Relaxed structures: amorphous Nb72Ba28 oxide

A learned potential made each cell by melting and quenching, and DFT then relaxed it at 0 K.

A cell of the glass, with its volume free (Ba9Nb24O69), relaxed in r2SCAN+rVV10:
102
Lattice="11.8152 0 0 0 11.8152 0 0 0 11.8152" pbc="T T T"
Ba 0.121 1.675 0.016
Nb 1.491 7.612 0.01
O 3.327 7.922 0.068
Nb 8.499 3.877 0.193
O 8.624 6.102 0.168
O 8.407 1.948 0.413
O 3.818 5.059 0.424
O 5.994 0.388 0.453
O 0.884 9.22 0.739
O 10.572 3.884 0.816
Nb 5.027 6.99 1.014
O 8.473 10.794 0.958
Ba 3.871 10.72 1.06
Nb 7.441 0.678 1.494
O 5.384 8.716 1.469
O 1.25 6.37 1.553
O 1.464 0.007 1.693
O 1.327 3.781 1.807
Nb 11.636 5.026 1.825
O 8.177 4.407 1.957
O 10.381 6.571 1.953
O 6.56 6.429 2.114
Nb 8.55 6.428 2.343
O 10.693 9.916 2.282
Nb 2.988 4.763 2.415
Nb 0.832 10.285 2.447
O 3.982 6.496 2.615
O 9.338 0.599 2.813
O 4.145 3.428 2.764
O 6.755 1.744 2.894
O 8.338 8.38 2.877
Nb 8.979 10.173 2.957
O 7.122 11.016 3.014
O 2.231 9.339 3.094
O 4.328 0.063 3.34
O 11.232 4.745 3.618
Ba 6.426 4.107 4.026
Ba 5.822 8.4 4.05
O 2.327 4.888 4.117
O 8.745 5.818 4.063
Nb 5.833 0.544 4.252
O 0.474 11.108 4.28
Ba 2.536 1.961 4.42
Nb 9.253 1.249 4.6
O 9.244 3.104 4.59
O 9.536 10.524 4.682
Ba 1.861 7.219 5.038
O 5.13 1.915 5.195
Nb 10.202 4.79 5.262
O 7.699 0.859 5.415
O 5.791 10.74 5.443
O 6.172 6.256 5.618
O 11.681 8.821 5.734
O 10.605 0.806 5.848
Nb 11.326 10.7 5.824
O 10.761 6.486 5.864
O 11.668 3.889 6.053
O 3.749 8.854 6.294
O 3.004 0.064 6.511
O 8.683 4.832 6.649
Nb 4.342 10.547 6.63
O 8.424 7.708 6.709
O 1.784 2.36 7.007
Nb 10.269 8.065 6.979
Nb 7.209 6.259 7.103
O 9.976 9.936 7.194
O 0.55 11.157 7.365
O 1.722 6.786 7.697
O 10.115 2.892 7.847
Nb 0.272 3.382 7.891
Nb 1.764 0.709 8
O 6.704 4.523 8.126
Ba 9.537 0.48 8.317
O 4.963 10.529 8.32
O 6.069 6.938 8.419
O 11.208 5.048 8.473
Nb 8.707 3.898 8.595
O 10.821 7.515 8.635
O 0.295 1.704 8.943
O 7.824 2.349 8.948
O 1.664 4.253 8.927
O 8.483 5.991 9.031
Nb 0.797 6.226 9.129
Ba 3.81 8.175 9.061
O 4.019 5.685 9.35
O 2.871 0.368 9.351
Ba 5.642 1.091 9.702
Nb 5.778 5.283 9.72
O 7.819 11.064 9.935
O 4.766 3.519 10.001
O 1.273 8.059 10.001
O 9.551 4.14 10.346
Nb 9.559 6.654 10.465
Nb 3.07 4.22 10.646
O 10.499 11.348 10.644
O 9.172 8.482 10.679
O 1.809 5.776 10.789
O 6.948 4.204 11.044
O 11.304 6.468 11.035
Nb 9.049 10.353 11.017
O 5.837 6.677 11.11
O 2.338 2.68 11.177

A cell of the glass, with its volume free (Ba9Nb24O69), relaxed in r2SCAN+rVV10:
102
Lattice="11.7012 0 0 0 11.7012 0 0 0 11.7012" pbc="T T T"
O 7.293 7.25 0.004
O 4.932 3.69 0.286
O 6.14 9.922 0.402
O 10.253 2.813 0.473
O 2.303 4.795 0.6
Nb 11.602 7.935 0.813
O 8.627 10.102 0.79
O 5.373 0.885 0.925
O 11.411 5.785 0.864
O 11.252 9.735 0.917
Nb 7.065 0.064 0.957
O 2.903 1.941 1.243
Nb 7.237 8.532 1.22
O 8.353 1.292 1.441
Ba 3.741 9.397 1.379
O 1.762 7.148 1.534
Ba 8.731 4.706 1.728
Nb 3.839 3.97 1.788
O 8.864 7.647 2.147
Nb 0.958 5.291 2.343
Ba 10.623 0.289 2.398
O 5.89 7.996 2.378
O 4.287 5.595 2.469
O 1.963 3.755 2.803
O 11.427 7.735 2.803
O 6.932 10.955 2.839
Nb 3.106 1.268 3.065
O 3.801 11.328 3.094
O 4.332 2.863 3.245
O 1.35 0.684 3.346
O 11.145 4.543 3.269
O 1.382 9.807 3.269
O 3.394 7.991 3.608
Nb 9.723 8.223 3.717
O 9.346 9.958 3.816
O 6.591 5.69 3.869
O 1.531 6.118 3.943
Nb 4.937 6.9 4.011
Nb 1.501 8.088 4.083
O 8.877 0.856 4.304
O 8.793 4.101 4.266
Nb 7.522 11.463 4.543
Nb 1.984 10.937 4.848
O 8.75 7.136 4.93
O 2.981 1.204 5.115
Nb 10.546 4.114 5.091
O 5.923 8.127 5.103
O 11.193 7.988 5.213
O 6.126 0.862 5.292
Nb 7.483 5.107 5.392
O 4.187 5.985 5.4
Ba 2.481 3.962 5.46
O 11.246 2.58 5.632
O 1.857 8.941 5.615
O 6.683 3.541 5.901
O 11.697 5.412 5.896
O 3.682 10.625 5.851
O 0.62 11.347 5.858
O 7.661 10.102 5.963
O 9.337 5.15 6.494
Nb 10.416 6.854 6.516
Nb 7.213 8.337 6.505
Nb 4.234 0.551 6.586
O 6.917 6.272 6.772
O 8.511 1.364 7.031
O 4.334 2.549 6.985
Nb 6.86 1.975 7.055
O 8.99 7.93 7.291
O 5.849 0.416 7.678
Ba 10.957 0.817 7.708
O 1.655 3.23 7.976
O 6.225 8.505 8.016
O 3.111 0.576 8.062
Ba 4.375 6.57 8.145
O 11.29 7.06 8.159
O 2.225 8.564 8.423
O 6.816 2.996 8.636
Nb 3.204 2.568 8.653
O 4.091 4.136 9.279
Nb 0.748 8.22 9.278
O 9.891 2.512 9.514
Ba 8.419 6.777 9.517
O 11.42 9.785 9.469
Ba 5.891 10.496 9.587
O 6.242 5.451 9.796
O 1.561 6.194 9.816
O 8.531 9.585 9.794
O 4.93 1.785 9.983
Nb 5.972 3.736 10.209
O 2.339 2.033 10.353
Ba 0.347 3.762 10.465
O 7.506 0.54 10.843
O 10.145 0.179 10.927
Nb 9.864 10.025 10.902
Nb 9.046 1.964 11.042
O 4.054 7.204 11.019
O 10.409 7.849 11.046
O 3.534 11.134 11.08
O 7.644 3.4 11.207
O 1.398 8.309 11.196
Nb 3.819 1.169 11.372
Nb 2.466 6.539 11.404

A cell of the glass, with its volume free (Ba10Nb24O70), relaxed in r2SCAN+rVV10:
104
Lattice="11.823 0 0 0 11.823 0 0 0 11.823" pbc="T T T"
O 3.994 0.774 0.06
Nb 6.144 0.956 0.234
O 6.036 7.475 0.19
O 6.145 4.521 0.34
O 7.764 9.617 0.276
O 8.097 0.605 0.713
Nb 10.41 5.237 0.788
Nb 5.901 9.337 0.87
O 0.063 4.194 1.042
Nb 6.384 6.045 1.35
O 6.015 11.172 1.471
Nb 8.391 10.865 1.738
O 5.619 2.072 1.758
O 9.229 4.162 1.967
O 10.161 10.786 2.037
Ba 10.835 1.8 2.174
O 3.258 3.506 2.288
O 10.61 6.341 2.313
O 4.903 6.239 2.42
O 4.883 8.927 2.399
O 7.731 6.532 2.607
O 7.513 9.238 2.742
O 2.282 7.699 2.807
Nb 4.551 2.667 3.219
Ba 0.074 9.133 3.201
Ba 1.358 5.076 3.408
O 7.869 11.732 3.4
Nb 9.319 5.243 3.613
Nb 3.886 7.703 3.662
O 1.024 2.433 3.937
O 3.586 1.211 3.973
O 1.044 11.444 4.006
Nb 7.653 7.944 4.129
Ba 5.314 11.04 4.069
O 7.744 4.354 4.184
O 6.418 1.933 4.383
O 10.691 4.393 4.416
O 9.924 1.222 4.639
O 4.921 3.939 4.599
O 9.118 6.85 4.711
O 6.005 7.546 4.721
Nb 1.727 1.058 4.85
Nb 8.14 1.106 4.91
O 3.342 6.33 4.869
O 3.707 9.106 4.92
O 8.135 9.306 5.463
Nb 6.629 3.695 5.594
O 11.042 8.812 5.669
O 0.79 6.351 5.894
O 8.123 2.636 6.224
O 7.744 11.727 6.276
O 0.515 1.155 6.438
O 2.215 4.331 6.509
O 2.932 1.79 6.608
O 6.951 5.286 6.61
O 2.532 11.109 6.62
Nb 2.667 6.253 6.697
O 5.411 10.256 6.803
Ba 11.357 3.942 6.864
O 1.929 8.344 6.938
Ba 10.506 11.189 6.879
Nb 0.005 7.824 6.977
Nb 3.492 9.604 7.037
O 5.587 2.819 7.073
Nb 7.243 9.799 7.059
O 4.375 5.229 7.157
O 4.26 7.598 7.345
Nb 3.769 3.365 7.374
Nb 5.887 6.503 7.62
O 7.113 8.02 7.725
Nb 1.703 0.896 8.019
O 11.021 6.574 8.17
O 11.388 9.179 8.354
O 8.254 10.379 8.447
O 1.901 6.187 8.464
Ba 7.302 1.435 8.586
O 0.662 11.387 8.775
O 9.977 1.603 8.927
O 0.895 2.273 8.939
O 3.621 9.806 8.878
O 3.273 0.616 9.146
O 3.556 3.348 9.125
O 7.835 4.214 9.261
O 5.861 6.19 9.353
O 11.557 4.328 9.623
Nb 0.541 6.053 9.925
Nb 0.468 9.794 10.024
Nb 11 2.503 10.135
Ba 8.933 8.113 10.123
O 1.097 8.03 10.214
Ba 3.709 7.38 10.315
Nb 3.761 11.279 10.55
O 5.846 11.759 10.461
O 6.914 2.348 11.038
Nb 7.823 4.119 11.006
O 1.879 5.545 11.034
O 10.84 9.859 11.019
O 2.033 10.641 10.981
O 10.901 6.475 11.191
O 9.655 3.455 11.302
O 4.572 9.63 11.434
O 0.001 1.588 11.461
Ba 2.463 3.018 11.517
O 8.378 5.809 11.791

A cell of the glass, with its volume free (Ba9Nb24O69), relaxed in r2SCAN+rVV10:
102
Lattice="11.757 0 0 0 11.757 0 0 0 11.757" pbc="T T T"
O 7.488 2.497 0.011
O 10.433 10.74 0.462
O 7.645 0.016 0.68
Nb 3.047 6.97 0.75
Nb 10.377 5.908 0.865
O 9.783 7.79 0.94
O 2.908 10.815 0.999
O 6.693 7.419 1.326
O 4.065 8.319 1.273
O 9.514 1.628 1.559
O 1.467 7.987 1.667
Nb 9.269 11.24 1.711
Nb 7.27 2.002 1.826
O 0.001 5.426 1.893
Ba 5.576 10.408 1.925
O 5.43 1.555 2.137
O 2.805 5.708 2.089
O 8.879 5.798 2.071
Nb 8.213 7.704 2.149
O 2.56 2.469 2.153
Nb 2.247 9.655 2.237
O 8.321 9.66 2.229
O 7.368 3.611 2.537
O 0.97 10.635 3.061
Nb 4.008 2.424 3.199
O 7.791 0.658 3.295
Nb 1.386 5.799 3.428
O 10.164 11.412 3.394
Ba 0.688 1.489 3.652
O 3.498 9.428 3.659
O 4.42 4.028 3.845
O 8.002 7.591 4.052
O 1.27 4.214 4.243
O 0.024 6.697 4.295
Ba 8.661 4.786 4.521
Ba 11.065 9.133 4.505
O 3.329 1.343 4.639
O 9.848 2.267 4.555
O 2.752 6.777 4.645
Nb 9.064 0.691 4.763
Nb 3.147 8.553 5.424
O 7.193 10.215 5.507
O 6.651 3.352 5.564
O 1.458 9.004 5.747
O 5.275 8.616 5.773
Nb 7.652 8.381 5.861
O 10.522 11.575 5.949
Ba 4.8 5.226 6.191
O 3.622 10.506 6.204
O 5.393 0.697 6.285
O 8.038 0.874 6.337
O 9.362 8.515 6.334
O 10.454 4.631 6.418
O 7.373 6.357 6.367
Nb 5.425 10.474 6.532
Nb 3.375 1.531 6.635
O 2.778 3.203 6.59
Ba 1.173 5.514 6.624
O 1.454 0.843 6.693
Nb 6.789 2.194 6.927
O 3.245 7.544 7.199
Nb 11.506 0.513 7.397
O 4.993 2.711 7.662
O 8.248 3.28 7.709
O 7.134 8.405 7.791
O 10.826 2.169 7.938
Nb 9.983 3.97 7.99
Nb 7.54 6.486 8.313
O 5.544 10.373 8.382
O 3.51 0.835 8.504
O 0.919 7.246 8.644
O 6.124 5.515 8.693
O 9.134 5.558 8.822
O 11.526 11.183 8.831
O 6.748 1.426 8.925
O 11.662 4.571 8.964
O 2.751 5.237 9
Nb 2.815 8.098 8.982
O 2.399 9.786 9.117
Nb 4.796 1.846 9.534
O 4.654 8.006 9.606
Nb 6.239 9.045 9.716
O 7.908 10.587 9.751
Nb 0.783 5.89 9.977
O 7.55 7.576 10.049
Ba 10.145 9.098 10.087
O 5.175 3.591 10.246
O 9.193 1.267 10.274
O 3.015 2.463 10.395
Nb 7.43 0.449 10.467
Nb 3.344 4.344 10.503
Ba 1.771 0.171 10.687
O 2.173 7.356 10.771
O 5.458 0.684 10.868
O 11.097 6.615 10.914
O 1.658 4.833 11.348
O 6 9.742 11.314
O 11.646 2.016 11.48
Nb 9.935 2.382 11.623
Ba 6.819 5.146 11.565
O 4.253 5.648 11.608
O 9.76 4.321 11.652

A cell of the glass, with its volume free (Ba9Nb24O69), relaxed in r2SCAN+rVV10:
102
Lattice="11.7236 0 0 0 11.7236 0 0 0 11.7236" pbc="T T T"
Nb 7.746 7.688 0.111
O 2.489 9.343 0.426
Nb 7.268 11.455 0.503
O 9.194 0.042 0.584
O 2.737 6.955 0.78
O 3.007 0.295 1.108
O 9.394 4.096 1.243
O 8.713 6.619 1.26
O 7.034 1.445 1.427
O 6.629 4.56 1.398
O 5.508 10.867 1.377
O 0.075 0.268 1.592
O 2.12 2.944 1.569
O 10.113 9.491 1.589
O 0.351 7.631 1.692
O 6.501 8.154 1.731
Ba 4.008 4.882 1.781
Nb 10.137 11.372 2.224
Nb 1.499 1.474 2.284
Nb 8.106 4.842 2.331
Nb 2.229 8.253 2.302
O 7.843 10.873 2.591
Nb 4.169 11.386 2.658
O 2.728 10.061 2.897
Nb 6.621 9.469 3.003
Nb 10.956 8.46 3.074
O 9.39 1.076 3.227
O 3.41 7.297 3.249
O 5.163 1.208 3.378
Nb 7.493 1.515 3.361
O 0.435 2.197 3.635
O 7.547 6.167 3.603
O 2.751 0.818 3.658
O 7.691 3.324 3.687
O 0.983 8.456 3.906
O 5.066 10.134 3.851
O 10.766 10.348 3.858
O 9.876 7.429 4.023
O 7.538 8.865 4.446
O 4.505 3.893 4.502
O 1.652 4.91 4.471
Nb 3.982 2.194 4.847
O 7.254 0.791 4.979
Nb 0.696 3.559 5.078
O 10.601 4.149 5.161
Nb 7.882 6.964 5.281
Ba 1.483 10.456 5.327
O 2.216 2.348 5.659
Ba 3.618 6.431 5.827
Ba 9.004 10.744 5.808
O 6.231 6.817 5.896
O 8.659 5.39 6.052
O 4.799 1.731 6.346
Ba 7.018 3.288 6.563
O 11.342 6.511 6.608
O 8.85 8.184 6.614
O 1.706 8.366 6.924
O 0.384 3.758 7.032
Nb 10.342 4.95 6.969
O 3.426 10.754 7.15
O 11.217 0.579 7.183
O 8.196 0.938 7.532
O 9.493 3.325 7.874
O 4.563 8.234 7.858
Ba 2.292 1.171 8.038
O 2.006 5.796 7.993
Nb 0.766 7.273 7.99
O 5.484 5.56 8.29
Nb 10.435 1.738 8.38
O 9.09 6.061 8.37
O 6.103 10.73 8.381
Nb 9.081 7.864 8.466
Nb 4.287 10.017 8.538
O 10.952 8.401 8.594
O 8.875 10.127 8.662
O 2.997 3.43 8.783
O 7.168 8.09 8.832
O 5.951 3.081 8.942
O 11.327 5.362 8.919
Nb 7.741 11.549 8.892
Nb 1.158 4.28 9.093
Nb 5.585 7.22 9.207
O 0.204 2.484 9.272
Nb 4.598 4.174 9.487
O 2.642 9.547 9.637
O 9.567 0.797 9.721
O 4.026 11.614 9.894
O 1.263 7.429 10.02
O 3.905 6.234 10.111
O 4.771 8.598 10.4
O 1.225 0.015 10.516
O 6.984 0.561 10.567
O 9.225 7.844 10.625
Ba 10.781 10.149 10.642
O 1.4 4.592 10.816
Nb 2.928 7.762 10.797
O 6.638 6.549 10.898
Ba 7.499 3.171 11.096
Nb 2.733 11.03 11.117
O 4.822 3.851 11.235
O 7.571 9.697 11.611
Ba 11.049 5.924 11.665

A cell of the glass, with its volume free (Ba10Nb24O70), relaxed in r2SCAN+rVV10:
104
Lattice="11.8623 0 0 0 11.8623 0 0 0 11.8623" pbc="T T T"
O 6.402 5.486 0.017
O 7.366 2.64 0.138
O 2.354 0.506 0.233
O 2.052 6.385 0.435
O 11.74 8.29 0.446
O 6.707 11.11 0.471
Ba 4.881 1.374 0.553
O 3.645 3.807 0.782
Nb 7.824 6.274 0.755
Nb 6.414 9.386 1.237
Nb 8.473 11.844 1.223
O 1.834 10.177 1.325
O 8.449 9.758 1.446
O 0.343 1.238 1.566
O 9.589 1.917 1.736
O 8.589 4.819 1.781
Nb 7.602 3.021 1.916
O 6.954 7.574 1.883
Nb 1.799 0.049 2.072
O 7.266 1.038 2.279
O 5.891 3.329 2.429
O 9.98 11.332 2.459
Ba 4.768 5.636 2.564
O 5.475 9.814 2.736
O 3.325 0.687 2.78
Ba 1.12 7.592 2.762
Nb 10.891 1.448 3.018
O 2.267 5.033 2.995
O 10.272 7.923 2.964
Nb 9.462 9.5 3.262
O 11.683 3.161 3.468
O 0.534 0.136 3.752
O 8.256 3.108 3.917
O 7.846 9.275 4.101
Nb 1.307 4.165 4.236
Ba 9.733 5.326 4.289
O 1.73 9.703 4.334
O 4.676 7.795 4.532
O 10.031 1.136 4.642
Ba 4.89 1.741 4.621
Nb 5.874 9.122 4.629
O 10.491 10.114 4.767
O 5.085 4.522 4.858
O 0.423 5.577 4.87
Nb 0.414 10.604 5.168
O 7.173 0.641 5.251
Nb 8.416 1.952 5.421
O 2.482 3.118 5.356
O 7.455 6.078 5.369
O 5.069 10.484 5.46
Nb 6.257 4.793 6.183
O 9.843 7.228 6.171
O 6.869 3.064 6.429
O 9.527 3.516 6.368
O 6.786 8.554 6.419
O 0.35 8.837 6.394
O 0.225 2.415 6.74
Ba 3.113 9.202 6.714
O 1.082 11.443 6.716
O 3.694 1.34 7.029
O 2.869 6.714 6.961
Nb 8.088 7.271 6.963
O 9.045 1.045 7.125
Nb 1.938 2.588 7.205
Ba 7.407 10.958 7.4
O 5.002 5.031 7.619
Nb 11.033 8.103 7.613
O 11.639 6.268 7.85
Nb 10.024 2.521 7.889
O 7.448 5.869 7.926
O 2.11 4.258 8.032
O 10.917 10.24 8.134
O 9.125 8.368 8.231
O 4.816 10.739 8.347
Nb 3.665 6.151 8.439
Nb 3.724 0.49 8.71
Nb 0.336 11.455 8.65
O 1.898 1.387 8.787
O 11.077 1.012 8.878
O 4.497 7.87 8.921
O 11.327 3.612 8.964
Nb 0.493 5.097 9.137
O 2.269 10.823 9.062
O 8.892 2.893 9.219
O 11.842 8.258 9.437
O 2.078 6.323 9.624
O 4.762 1.577 9.695
Ba 6.548 3.864 9.748
O 6.857 9.609 9.7
Nb 5.108 9.431 9.902
O 4.158 4.963 10.098
O 0.348 11.052 10.6
O 1.414 3.841 10.73
O 11.608 5.905 10.66
Ba 9.713 9.417 10.703
O 4.088 10.927 10.803
O 2.378 8.783 10.943
Nb 0.865 7.506 11.041
Ba 11.072 2.191 11.244
Nb 2.171 10.64 11.173
Nb 2.816 4.809 11.412
O 8.776 7.104 11.361
O 9.27 0.151 11.488
O 5.283 8.727 11.758
